Relaxed structures from a DFT study of Al substituting for Ni at the Σ5 (310)[001] symmetric tilt grain boundary in fluorite NiSi2

They can include metastable forms and reference structures, such as a clean host or a free molecule. Learned potentials proposed many of the starting structures, and made any amorphous part.

A periodic cell (1 Al, 55 Ni and 112 Si atoms), relaxed in r2SCAN with the first 26 atoms held:
168
Lattice="5.3861 8.5162 0 -5.3861 8.5162 0 0 0 24.5604" pbc="T T T"
Ni -2.555 5.174 0.981
Ni 2.831 5.174 0.981
Si -3.897 9 1.099
Si 1.489 9.001 1.099
Si -1.43 9.138 1.162
Si 3.956 9.138 1.162
Ni 0.074 2.162 1.95
Ni 0.074 10.678 1.95
Ni -0.148 6.167 22.592
Ni -0.148 14.683 22.592
Si -3.992 10.443 22.722
Si 1.394 10.443 22.722
Si -1.388 10.543 22.737
Si 3.998 10.544 22.737
Si -1.474 4.523 23.595
Si -1.474 13.039 23.595
Si 1.407 4.787 23.678
Ni -2.56 8.873 23.684
Ni 2.826 8.874 23.684
Si 1.407 13.303 23.678
Ni -4.142 7.049 24.383
Si -1.248 7.027 24.362
Ni 1.244 7.049 24.383
Si 4.138 7.027 24.362
Si 0.133 2.947 24.469
Si 0.133 11.463 24.469
Si -3.956 6.644 2.028
Si 1.432 6.646 2.026
Si -1.303 6.665 2.136
Si 4.085 6.662 2.139
Si -1.295 3.991 2.627
Si 1.465 4 2.628
Si -1.295 12.508 2.624
Si 1.465 12.515 2.633
Ni -2.615 8.314 3.019
Ni 2.776 8.314 3.014
Ni 0.082 5.718 3.643
Si -3.98 10.017 3.685
Si -1.254 10.024 3.706
Si 1.411 10.015 3.683
Si 4.132 10.024 3.708
Ni 0.081 14.231 3.652
Ni -2.619 11.731 4.49
Ni 2.767 11.725 4.498
Si -3.993 7.419 4.577
Si -1.248 7.427 4.609
Si 1.4 7.418 4.571
Si 4.138 7.434 4.614
Si -1.278 4.876 5.311
Si 1.424 4.875 5.313
Si -1.278 13.392 5.321
Si 1.424 13.385 5.32
Ni 0.082 0.625 5.425
Ni 0.09 9.137 5.417
Si -1.294 2.316 6.205
Si 1.445 2.323 6.191
Ni -2.633 6.555 6.25
Ni 2.758 6.564 6.246
Si -1.281 10.838 6.181
Si 1.446 10.835 6.201
Ni 0.069 4.013 6.991
Ni 0.071 12.524 7.006
Si -3.97 8.268 7.087
Si -1.273 8.257 7.066
Si 1.415 8.262 7.089
Si 4.106 8.276 7.098
Si -1.285 5.669 7.899
Si 1.4 5.685 7.889
Ni -2.589 9.956 7.889
Ni 2.77 9.952 7.929
Si -1.268 14.209 7.886
Si 1.396 14.204 7.899
Si -1.268 3.161 8.71
Si 1.434 3.151 8.679
Ni 0.036 7.372 8.736
Si -1.253 11.662 8.721
Si 1.414 11.663 8.71
Ni 0.047 15.915 8.747
Ni 2.771 4.822 9.531
Ni -2.638 4.819 9.562
Si -3.971 9.096 9.58
Si -1.3 9.079 9.63
Si 1.402 9.064 9.596
Si 4.072 9.126 9.766
Ni 0.137 2.337 10.305
Si -3.974 6.547 10.432
Si 1.381 6.486 10.432
Si -1.369 6.57 10.444
Si 4.015 6.59 10.411
Ni 0.106 10.82 10.404
Si 1.483 3.957 11.306
Si -1.387 12.469 11.319
Si 1.466 12.536 11.329
Si -1.415 3.748 11.379
Ni 2.589 8.119 11.38
Ni -2.74 8.234 11.387
Si 1.558 10.078 12.028
Si -4.256 9.955 12.113
Al -1.3 10.015 12.074
Ni 4.061 10.006 12.077
Si -0.084 5.541 12.189
Si -0.031 14.197 12.184
Ni -2.697 11.803 13.196
Ni 2.578 11.877 13.285
Si 1.407 7.902 13.426
Si 3.881 8.029 13.383
Si -3.918 7.9 13.462
Si -1.481 7.909 13.482
Ni -0.04 6.292 14.249
Ni -0.049 14.895 14.243
Si 3.957 10.379 14.314
Si -4.031 10.387 14.42
Si 1.244 10.36 14.383
Si -1.399 10.373 14.464
Si -1.445 4.489 14.939
Si 1.346 4.494 14.914
Si -1.426 13.049 14.921
Si 1.307 13.042 14.93
Ni -2.739 8.722 15.331
Ni 2.589 8.731 15.291
Ni -0.055 2.764 15.929
Si -4.123 7.017 16.016
Si -1.375 6.994 16.002
Si 1.262 7.007 16.006
Si 3.976 7.032 15.971
Ni -0.052 11.33 15.991
Ni -2.754 5.308 16.788
Ni 2.632 5.307 16.784
Si -4.132 9.586 16.922
Si -1.375 9.612 16.924
Si 1.262 9.601 16.918
Si 3.987 9.605 16.859
Si -1.407 3.633 17.597
Si 1.289 3.634 17.605
Si -1.424 12.163 17.635
Si 1.305 12.16 17.637
Ni -0.075 7.889 17.733
Ni -0.095 16.404 17.717
Si -1.442 6.195 18.507
Si 1.294 6.192 18.494
Si -1.446 14.709 18.5
Si 1.286 14.711 18.495
Ni -2.753 10.47 18.558
Ni 2.651 10.471 18.551
Ni -0.067 4.492 19.275
Ni -0.067 13.014 19.293
Si -4.119 8.763 19.396
Si -1.412 8.76 19.412
Si 1.282 8.766 19.398
Si 3.976 8.763 19.402
Si -1.388 2.824 20.203
Si 1.272 2.831 20.201
Ni -2.799 7.08 20.209
Ni 2.593 7.079 20.211
Si -1.392 11.343 20.205
Si 1.28 11.347 20.197
Si -1.435 5.359 20.969
Si 1.254 5.354 20.998
Si -1.436 13.877 20.975
Si 1.255 13.872 21.005
Ni -0.034 1.124 21.062
Ni -0.032 9.643 21.057
Ni -2.771 12.218 21.84
Ni 2.618 12.218 21.839
Si -1.414 7.945 21.882
Si 3.973 7.944 21.881
Si -4.074 7.905 22.088
Si 1.313 7.906 22.086

A periodic cell (1 Al, 55 Ni and 112 Si atoms), relaxed in r2SCAN with the first 26 atoms held:
168
Lattice="5.3861 8.5162 0 -5.3861 8.5162 0 0 0 24.5604" pbc="T T T"
Ni -2.555 5.174 0.981
Ni 2.831 5.174 0.981
Si -3.897 9 1.099
Si 1.489 9.001 1.099
Si -1.43 9.138 1.162
Si 3.956 9.138 1.162
Ni 0.074 2.162 1.95
Ni 0.074 10.678 1.95
Ni -0.148 6.167 22.592
Ni -0.148 14.683 22.592
Si -3.992 10.443 22.722
Si 1.394 10.443 22.722
Si -1.388 10.543 22.737
Si 3.998 10.544 22.737
Si -1.474 4.523 23.595
Si -1.474 13.039 23.595
Si 1.407 4.787 23.678
Ni -2.56 8.873 23.684
Ni 2.826 8.874 23.684
Si 1.407 13.303 23.678
Ni -4.142 7.049 24.383
Si -1.248 7.027 24.362
Ni 1.244 7.049 24.383
Si 4.138 7.027 24.362
Si 0.133 2.947 24.469
Si 0.133 11.463 24.469
Si -3.952 6.646 2.025
Si 1.433 6.645 2.026
Si -1.3 6.663 2.135
Si 4.086 6.663 2.134
Si -1.293 3.99 2.623
Si 1.466 3.998 2.629
Si -1.294 12.507 2.623
Si 1.467 12.513 2.629
Ni -2.608 8.312 3.016
Ni 2.778 8.313 3.013
Ni 0.081 5.717 3.644
Ni 0.083 14.234 3.641
Si -3.973 10.012 3.679
Si -1.251 10.02 3.705
Si 1.411 10.011 3.68
Si 4.139 10.017 3.707
Ni -2.617 11.725 4.49
Ni 2.773 11.719 4.487
Si -3.982 7.412 4.572
Si -1.247 7.428 4.617
Si 1.399 7.417 4.568
Si 4.142 7.432 4.61
Si -1.278 4.872 5.308
Si 1.426 4.87 5.309
Si -1.276 13.393 5.303
Si 1.433 13.385 5.301
Ni 0.099 0.615 5.416
Ni 0.092 9.134 5.417
Si -1.279 2.307 6.186
Si 1.452 2.312 6.189
Ni -2.631 6.548 6.249
Ni 2.754 6.561 6.238
Si -1.28 10.827 6.18
Si 1.457 10.827 6.189
Ni 0.07 4.009 6.984
Ni 0.083 12.529 6.971
Si -3.965 8.256 7.096
Si -1.27 8.257 7.088
Si 1.415 8.261 7.093
Si 4.121 8.261 7.085
Si -1.275 5.676 7.897
Si 1.394 5.688 7.878
Ni -2.587 9.937 7.901
Ni 2.802 9.938 7.901
Si -1.262 14.2 7.867
Si 1.397 14.204 7.899
Si 1.429 3.123 8.655
Si -1.27 3.16 8.696
Si -1.231 11.642 8.659
Si 1.458 11.667 8.652
Ni 0.032 7.381 8.752
Ni 0.037 15.902 8.754
Ni 2.78 4.796 9.496
Ni -2.625 4.822 9.553
Si -3.969 9.089 9.583
Si 1.427 9.055 9.577
Si -1.313 9.133 9.789
Si 4.057 9.101 9.776
Ni 0.117 2.329 10.294
Ni 0.195 10.832 10.281
Si -3.992 6.518 10.441
Si 1.377 6.477 10.418
Si -1.404 6.61 10.43
Si 3.996 6.57 10.415
Si 1.407 4.003 11.171
Si -1.294 12.294 11.173
Si 1.461 12.52 11.307
Si -1.42 3.743 11.375
Ni 2.56 8.115 11.392
Ni -2.824 8.204 11.394
Si -4.35 9.882 12.129
Si 1.348 10.025 12.052
Ni 4.057 9.982 12.071
Ni -1.255 10.075 12.1
Si -0.14 5.587 12.167
Si -0.107 14.125 12.179
Ni 2.561 11.861 13.25
Al -2.685 12.089 13.22
Si 1.426 7.903 13.434
Si 3.915 8.031 13.371
Si -1.474 8.063 13.362
Si -3.905 7.867 13.46
Ni -0.085 6.367 14.224
Ni -0.022 14.889 14.238
Si 3.949 10.389 14.303
Si -1.376 10.334 14.357
Si -4.04 10.394 14.43
Si 1.303 10.366 14.414
Si -1.468 4.519 14.913
Si 1.32 13.037 14.918
Si 1.221 4.575 15.066
Si -1.33 13.108 15.076
Ni -2.755 8.731 15.316
Ni 2.617 8.719 15.295
Ni -0.092 2.777 15.944
Si -4.114 7.03 16.012
Si -1.401 7.017 15.986
Si 1.252 7.026 16.002
Si 3.992 7.035 15.973
Ni -0.046 11.302 15.976
Ni -2.765 5.303 16.785
Ni 2.623 5.324 16.823
Si -4.138 9.593 16.917
Si -1.385 9.609 16.896
Si 1.268 9.592 16.919
Si 3.983 9.609 16.874
Si -1.43 3.633 17.619
Si 1.28 3.629 17.623
Si 1.3 12.15 17.636
Si -1.423 12.15 17.631
Ni -0.081 7.887 17.725
Ni -0.092 16.404 17.72
Si -1.447 6.192 18.497
Si 1.287 6.205 18.52
Si -1.448 14.722 18.523
Si 1.285 14.71 18.493
Ni -2.756 10.47 18.557
Ni 2.64 10.463 18.566
Ni -0.072 4.492 19.281
Ni -0.072 13.011 19.287
Si -4.116 8.763 19.396
Si -1.415 8.763 19.403
Si 1.272 8.761 19.403
Si 3.974 8.76 19.408
Si -1.392 2.823 20.207
Si 1.271 2.831 20.203
Ni -2.797 7.079 20.206
Ni 2.588 7.085 20.23
Si -1.396 11.341 20.207
Si 1.273 11.347 20.202
Si -1.437 5.361 20.97
Si 1.251 5.355 21.003
Si -1.439 13.876 20.977
Si 1.254 13.872 21.002
Ni -0.034 1.124 21.061
Ni -0.039 9.643 21.058
Ni -2.772 12.219 21.841
Ni 2.616 12.22 21.841
Si -1.415 7.943 21.881
Si 3.974 7.947 21.887
Si -4.074 7.905 22.087
Si 1.31 7.908 22.092

A periodic cell (1 Al, 55 Ni and 112 Si atoms), relaxed in r2SCAN with the first 26 atoms held:
168
Lattice="5.3861 8.5162 0 -5.3861 8.5162 0 0 0 24.5604" pbc="T T T"
Ni -2.555 5.174 0.981
Ni 2.831 5.174 0.981
Si -3.897 9 1.099
Si 1.489 9.001 1.099
Si -1.43 9.138 1.162
Si 3.956 9.138 1.162
Ni 0.074 2.162 1.95
Ni 0.074 10.678 1.95
Ni -0.148 6.167 22.592
Ni -0.148 14.683 22.592
Si -3.992 10.443 22.722
Si 1.394 10.443 22.722
Si -1.388 10.543 22.737
Si 3.998 10.544 22.737
Si -1.474 4.523 23.595
Si -1.474 13.039 23.595
Si 1.407 4.787 23.678
Ni -2.56 8.873 23.684
Ni 2.826 8.874 23.684
Si 1.407 13.303 23.678
Ni -4.142 7.049 24.383
Si -1.248 7.027 24.362
Ni 1.244 7.049 24.383
Si 4.138 7.027 24.362
Si 0.133 2.947 24.469
Si 0.133 11.463 24.469
Si -3.951 6.643 2.026
Si 1.437 6.645 2.024
Si -1.291 6.657 2.133
Si 4.092 6.659 2.134
Si -1.29 3.99 2.617
Si 1.473 3.991 2.63
Si -1.292 12.503 2.625
Si 1.471 12.511 2.622
Ni -2.602 8.304 3.014
Ni 2.781 8.307 3.014
Ni 0.093 5.707 3.639
Ni 0.087 14.225 3.644
Si -3.967 10.006 3.675
Si -1.244 10.011 3.708
Si 1.416 10.008 3.677
Si 4.143 10.011 3.703
Ni -2.608 11.711 4.495
Ni 2.778 11.72 4.47
Si -3.972 7.401 4.57
Si -1.233 7.418 4.608
Si 1.409 7.404 4.569
Si 4.147 7.423 4.608
Si -1.261 4.856 5.301
Si 1.437 4.86 5.305
Si -1.267 13.378 5.309
Si 1.436 13.37 5.305
Ni 0.107 0.608 5.409
Ni 0.102 9.122 5.416
Si -1.265 2.315 6.166
Ni -2.608 6.527 6.235
Ni 2.767 6.544 6.242
Si -3.924 10.815 6.198
Si -1.272 10.811 6.192
Si 1.464 10.828 6.172
Ni 0.087 3.999 6.98
Ni 0.087 12.507 6.984
Si -3.94 8.241 7.07
Si -1.263 8.243 7.079
Si 1.43 8.249 7.088
Si 4.134 8.249 7.07
Si -1.268 5.651 7.899
Si 1.406 5.671 7.882
Ni -2.582 9.919 7.904
Ni 2.821 9.959 7.861
Si -1.258 14.172 7.872
Si 1.433 14.167 7.884
Si -1.229 3.142 8.711
Si 1.45 3.127 8.667
Ni 0.031 7.363 8.742
Si -1.252 11.645 8.694
Si 1.44 11.644 8.686
Ni 0.09 15.87 8.708
Ni 2.775 4.783 9.525
Si 1.386 9.117 9.5
Ni -2.609 4.777 9.557
Si -3.947 9.048 9.584
Si 4.173 9.135 9.661
Si -1.319 9.091 9.783
Ni 0.181 2.324 10.32
Ni 0.122 10.844 10.318
Si -3.993 6.447 10.442
Si 1.352 6.418 10.42
Si -1.378 6.548 10.433
Si -1.28 14.991 10.357
Si 1.477 3.984 11.315
Si 1.492 12.451 11.322
Si -1.404 3.684 11.417
Ni -2.812 8.103 11.399
Si -1.419 12.27 11.38
Al 2.673 8.224 11.473
Si -3.995 10.014 12.048
Ni 4.227 9.929 12.133
Ni -1.367 10.004 12.08
Si -0.128 5.537 12.201
Si -0.083 14.051 12.205
Si 0.939 10.027 12.268
Ni -2.817 11.862 13.281
Ni 2.578 11.864 13.292
Si -3.955 7.877 13.443
Si -1.492 8.014 13.378
Si 1.41 7.905 13.594
Si 3.942 8.014 13.562
Ni -0.076 6.336 14.253
Si -1.406 10.39 14.312
Si 3.962 10.393 14.33
Ni -0.051 14.832 14.264
Si -4.119 10.359 14.395
Si 1.337 10.437 14.518
Si -1.461 4.521 14.943
Si 1.299 4.514 14.922
Si -1.465 13.02 14.94
Si 1.309 13.035 14.96
Ni -2.773 8.726 15.294
Ni 2.62 8.752 15.368
Ni -0.077 2.794 15.95
Si -4.121 7.013 16.015
Si -1.415 7.018 15.987
Si 1.243 7.014 16.028
Si 3.984 7.01 16.003
Ni -0.095 11.318 15.985
Ni -2.768 5.308 16.81
Ni 2.61 5.316 16.794
Si -4.133 9.6 16.906
Si -1.414 9.615 16.878
Si 4 9.633 16.919
Si 1.235 9.61 16.953
Si -1.427 3.641 17.619
Si 1.28 3.639 17.614
Si -1.443 12.164 17.627
Si 1.276 12.164 17.639
Ni -0.103 7.897 17.725
Ni -0.086 16.409 17.724
Si -1.453 6.198 18.509
Si 1.276 6.203 18.503
Si -1.456 14.716 18.508
Si 1.279 14.715 18.506
Ni -2.766 10.471 18.559
Ni 2.626 10.483 18.576
Ni -0.074 4.497 19.286
Ni -0.086 13.019 19.296
Si -4.118 8.765 19.4
Si -1.426 8.769 19.405
Si 1.262 8.767 19.405
Si 3.968 8.769 19.407
Si -1.395 2.83 20.213
Si 1.266 2.834 20.203
Ni -2.802 7.083 20.216
Ni 2.582 7.086 20.213
Si -1.403 11.341 20.204
Si 1.262 11.357 20.21
Si -1.441 5.363 20.974
Si 1.251 5.355 21.001
Si -1.446 13.883 20.979
Si 1.25 13.873 21.005
Ni -0.039 1.125 21.062
Ni -0.044 9.645 21.061
Ni -2.774 12.22 21.843
Ni 2.613 12.222 21.845
Si -1.417 7.945 21.883
Si 3.969 7.943 21.882
Si -4.077 7.908 22.09
Si 1.308 7.91 22.09

A periodic cell (1 Al, 55 Ni and 112 Si atoms), relaxed in r2SCAN with the first 26 atoms held:
168
Lattice="5.3861 8.5162 0 -5.3861 8.5162 0 0 0 24.5604" pbc="T T T"
Ni -2.555 5.174 0.981
Ni 2.831 5.174 0.981
Si -3.897 9 1.099
Si 1.489 9.001 1.099
Si -1.43 9.138 1.162
Si 3.956 9.138 1.162
Ni 0.074 2.162 1.95
Ni 0.074 10.678 1.95
Ni -0.148 6.167 22.592
Ni -0.148 14.683 22.592
Si -3.992 10.443 22.722
Si 1.394 10.443 22.722
Si -1.388 10.543 22.737
Si 3.998 10.544 22.737
Si -1.474 4.523 23.595
Si -1.474 13.039 23.595
Si 1.407 4.787 23.678
Ni -2.56 8.873 23.684
Ni 2.826 8.874 23.684
Si 1.407 13.303 23.678
Ni -4.142 7.049 24.383
Si -1.248 7.027 24.362
Ni 1.244 7.049 24.383
Si 4.138 7.027 24.362
Si 0.133 2.947 24.469
Si 0.133 11.463 24.469
Si -3.952 6.645 2.027
Si 1.435 6.647 2.025
Si -1.298 6.663 2.134
Si 4.088 6.66 2.136
Si -1.293 3.99 2.626
Si 1.468 3.995 2.633
Si -1.292 12.504 2.627
Si 1.467 12.511 2.631
Ni -2.608 8.31 3.017
Ni 2.781 8.308 3.018
Ni 0.085 5.719 3.64
Ni 0.085 14.23 3.643
Si -3.973 10.01 3.682
Si -1.245 10.015 3.709
Si 1.411 10.009 3.68
Si 4.139 10.016 3.708
Ni -2.61 11.715 4.491
Ni 2.769 11.717 4.491
Si -3.984 7.41 4.575
Si -1.246 7.426 4.618
Si 1.407 7.408 4.577
Si 4.145 7.425 4.617
Si -1.28 4.874 5.299
Si 1.436 4.867 5.302
Si -1.271 13.382 5.309
Si 1.428 13.381 5.31
Ni 0.097 0.615 5.42
Ni 0.098 9.128 5.423
Si -1.282 2.306 6.184
Si -3.925 10.822 6.196
Si -1.277 10.825 6.196
Si 1.453 10.827 6.2
Ni -2.636 6.549 6.252
Ni 2.768 6.544 6.25
Ni 0.078 4.02 6.962
Ni 0.079 12.529 6.988
Si 1.423 8.244 7.094
Si -3.969 8.259 7.101
Si -1.267 8.251 7.09
Si 4.124 8.253 7.087
Si -1.282 5.678 7.894
Si 1.41 5.677 7.9
Ni -2.573 9.93 7.921
Ni 2.79 9.922 7.916
Si -1.27 14.189 7.908
Si 1.395 14.203 7.91
Si -1.301 3.186 8.633
Si 1.461 3.155 8.646
Ni 0.044 7.37 8.749
Si -1.235 11.657 8.713
Si 1.424 11.651 8.681
Ni 0.035 15.904 8.775
Ni -2.639 4.806 9.565
Ni 2.78 4.799 9.564
Si -3.898 9.01 9.614
Si 1.391 9.057 9.597
Si 3.954 9.007 9.805
Si -1.28 9.102 9.79
Ni 0.158 10.839 10.332
Si -1.351 6.538 10.422
Si 1.362 6.467 10.442
Si 3.992 6.554 10.444
Al 0.068 2.331 10.544
Si -3.999 6.486 10.463
Si 1.387 12.521 11.326
Ni -2.719 8.066 11.428
Ni 2.521 8.088 11.433
Si -1.35 12.257 11.399
Si -1.616 3.85 11.535
Si 1.62 4.086 11.451
Ni 3.836 10.074 12.029
Ni -1.292 10.012 12.105
Si 1.342 10.029 12.071
Si -3.622 10.081 12.098
Si -0.116 5.532 12.221
Si -0.122 14.131 12.219
Si -1.451 8.019 13.425
Si 3.888 8.072 13.392
Ni -2.686 11.919 13.389
Ni 2.468 11.897 13.358
Si -3.932 7.92 13.453
Si 1.41 7.902 13.472
Ni -0.063 14.922 14.249
Ni -0.057 6.329 14.261
Si 3.949 10.39 14.291
Si -1.376 10.348 14.358
Si 1.245 10.337 14.434
Si -4.078 10.368 14.408
Si -1.477 4.514 14.941
Si 1.326 4.527 14.951
Si -1.407 13.066 14.987
Si 1.262 13.066 14.973
Ni -2.749 8.721 15.324
Ni 2.605 8.731 15.315
Ni -0.08 2.796 15.915
Si -4.122 7.03 16.011
Si -1.399 7.008 15.99
Si 1.261 7.012 16.015
Si 3.975 7.035 15.984
Ni -0.07 11.32 15.993
Ni -2.771 5.315 16.802
Ni 2.628 5.32 16.809
Si -4.135 9.604 16.906
Si -1.396 9.622 16.898
Si 1.258 9.607 16.931
Si 3.989 9.622 16.87
Si -1.424 3.64 17.599
Si 1.28 3.64 17.598
Si -1.435 12.161 17.632
Si 1.295 12.156 17.636
Ni -0.087 7.898 17.726
Ni -0.09 16.416 17.72
Si -1.449 6.202 18.504
Si 1.285 6.204 18.504
Si -1.445 14.723 18.51
Si 1.28 14.723 18.502
Ni -2.767 10.476 18.558
Ni 2.646 10.474 18.563
Ni -0.075 4.496 19.271
Ni -0.074 13.017 19.289
Si -4.119 8.767 19.398
Si -1.421 8.77 19.403
Si 1.275 8.769 19.399
Si 3.973 8.767 19.405
Si -1.39 2.827 20.207
Si 1.266 2.836 20.202
Ni -2.799 7.085 20.214
Ni 2.588 7.085 20.218
Si -1.4 11.345 20.203
Si 1.274 11.353 20.201
Si -1.438 5.362 20.969
Si 1.251 5.355 20.996
Si -1.441 13.88 20.976
Si 1.254 13.873 21.003
Ni -0.036 1.125 21.064
Ni -0.039 9.647 21.055
Ni -2.774 12.22 21.842
Ni 2.617 12.22 21.842
Si -1.414 7.946 21.882
Si 3.972 7.946 21.884
Si -4.075 7.908 22.089
Si 1.31 7.909 22.088

A slab (56 Ni and 112 Si atoms), relaxed in r2SCAN with the first 26 atoms held:
168
Lattice="5.3861 8.5162 0 -5.3861 8.5162 0 0 0 37.64" pbc="T T F"
Ni -0.231 6.217 18.13
Ni -0.231 14.733 18.13
Si -4.057 10.479 18.212
Si 1.329 10.479 18.212
Si -1.439 10.577 18.234
Si 3.947 10.577 18.234
Si -1.525 4.53 19.101
Si -1.525 13.047 19.101
Si 1.354 4.805 19.171
Ni -2.628 8.946 19.198
Ni 2.758 8.946 19.198
Si 1.354 13.321 19.171
Ni -4.043 7.019 19.839
Si -1.496 6.996 19.829
Ni 1.343 7.019 19.839
Si 3.891 6.996 19.829
Si 0.082 2.97 19.974
Si 0.082 11.487 19.974
Ni -2.606 5.162 21.07
Ni 2.78 5.162 21.07
Si -3.947 8.991 21.174
Si 1.439 8.991 21.174
Si -1.452 9.127 21.224
Si 3.934 9.127 21.224
Ni 0.034 2.175 22.011
Ni 0.034 10.691 22.011
Si 2.55 4.216 6.508
Si 2.551 12.727 6.506
Si 1.256 2.437 7.276
Si 1.255 10.95 7.276
Si -0.978 11.745 7.65
Si -0.977 3.229 7.652
Si 0.846 4.92 8.06
Si 0.847 13.435 8.06
Ni -0.118 1.002 8.221
Ni -0.118 9.516 8.221
Si -4.037 7.885 8.911
Si -1.602 7.876 8.909
Si 1.35 7.883 8.911
Si 3.785 7.877 8.908
Ni -2.836 12.044 9.003
Ni 2.549 12.043 9.003
Ni -0.078 6.224 9.739
Ni -0.078 14.741 9.739
Si -4.16 10.38 9.835
Si -1.481 10.37 9.805
Si 1.225 10.379 9.834
Si 3.905 10.371 9.806
Si -1.47 4.529 10.548
Si -1.47 13.046 10.548
Si 1.222 4.487 10.595
Si 1.221 13.004 10.594
Ni -2.827 8.773 10.792
Ni 2.559 8.774 10.792
Si -1.452 7.048 11.401
Si 3.934 7.048 11.4
Si -4.19 7.055 11.441
Si 1.196 7.055 11.441
Ni -0.125 2.791 11.506
Ni -0.125 11.308 11.505
Ni -2.822 5.383 12.317
Ni 2.563 5.384 12.317
Si -4.184 9.621 12.387
Si -1.47 9.638 12.374
Si 1.203 9.622 12.387
Si 3.916 9.637 12.374
Si -1.486 3.676 13.129
Si 1.232 3.673 13.149
Si -1.487 12.192 13.129
Si 1.232 12.188 13.149
Ni -0.154 7.908 13.174
Ni -0.154 16.423 13.174
Si -1.51 6.245 14.02
Si 1.219 6.245 14.004
Si 3.876 6.245 14.02
Si 1.22 14.761 14.004
Ni -2.818 10.51 14.057
Ni 2.569 10.509 14.058
Ni -0.134 4.536 14.8
Ni -0.134 13.052 14.8
Si -4.183 8.798 14.866
Si -1.475 8.796 14.881
Si 1.203 8.798 14.866
Si 3.911 8.795 14.881
Si -1.455 2.86 15.702
Si 1.207 2.865 15.707
Ni -2.868 7.134 15.729
Ni 2.519 7.134 15.729
Si -1.455 11.375 15.702
Si 1.207 11.381 15.707
Ni -0.099 1.149 16.545
Si -1.501 5.41 16.483
Si 1.181 5.405 16.519
Ni -0.099 9.665 16.545
Si -1.5 13.925 16.483
Si 1.181 13.922 16.519
Ni -2.831 12.258 17.336
Ni 2.555 12.258 17.336
Si -1.476 7.993 17.391
Si 3.91 7.994 17.391
Si -4.137 7.939 17.602
Si 1.249 7.939 17.601
Si -4.001 6.658 22.083
Si 1.384 6.658 22.083
Si -1.303 6.676 22.176
Si 4.083 6.676 22.176
Si -1.334 3.993 22.71
Si 1.43 3.997 22.71
Si -1.334 12.509 22.71
Si 1.429 12.514 22.71
Ni -2.644 8.309 23.074
Ni 2.742 8.309 23.074
Ni 0.051 5.705 23.704
Si -4.001 10.023 23.745
Si 1.385 10.023 23.745
Ni 0.051 14.221 23.704
Si -1.295 10.026 23.768
Si 4.091 10.027 23.769
Si -4.012 7.402 24.641
Si 1.374 7.402 24.64
Ni -2.65 11.722 24.56
Ni 2.736 11.722 24.56
Si -1.276 7.416 24.668
Si 4.11 7.416 24.668
Ni 0.056 0.626 25.442
Si -1.288 4.855 25.393
Si 1.384 4.853 25.397
Ni 0.056 9.142 25.442
Si -1.288 13.371 25.392
Si 1.385 13.369 25.398
Si -1.311 2.317 26.279
Si 1.41 2.318 26.28
Ni -2.647 6.52 26.291
Ni 2.739 6.519 26.29
Si -1.311 10.833 26.279
Si 1.41 10.834 26.279
Ni 0.046 3.992 27.087
Si -3.96 8.269 27.103
Si -1.326 8.269 27.104
Si 1.426 8.269 27.102
Si 4.06 8.268 27.103
Ni 0.047 12.509 27.087
Ni -2.64 9.945 27.924
Ni 2.746 9.945 27.924
Si -1.29 5.673 27.983
Si 1.385 5.672 27.982
Si -1.29 14.189 27.982
Si 1.385 14.189 27.983
Ni 0.048 7.414 28.638
Ni 0.047 15.93 28.638
Si -1.33 3.159 28.884
Si 1.429 3.157 28.878
Si -1.33 11.676 28.885
Si 1.429 11.673 28.878
Ni -2.646 4.894 29.62
Ni 2.74 4.894 29.618
Si -3.994 9.036 29.715
Si -1.293 9.038 29.721
Si 1.393 9.037 29.714
Si 4.093 9.039 29.719
Ni 0.052 2.185 30.316
Ni 0.052 10.702 30.316
Si -1.151 6.491 30.468
Si 1.252 6.49 30.469
Si -1.155 15.008 30.468
Si 1.248 15.005 30.468
Ni -2.645 7.998 31.139
Ni 2.741 8.004 31.14
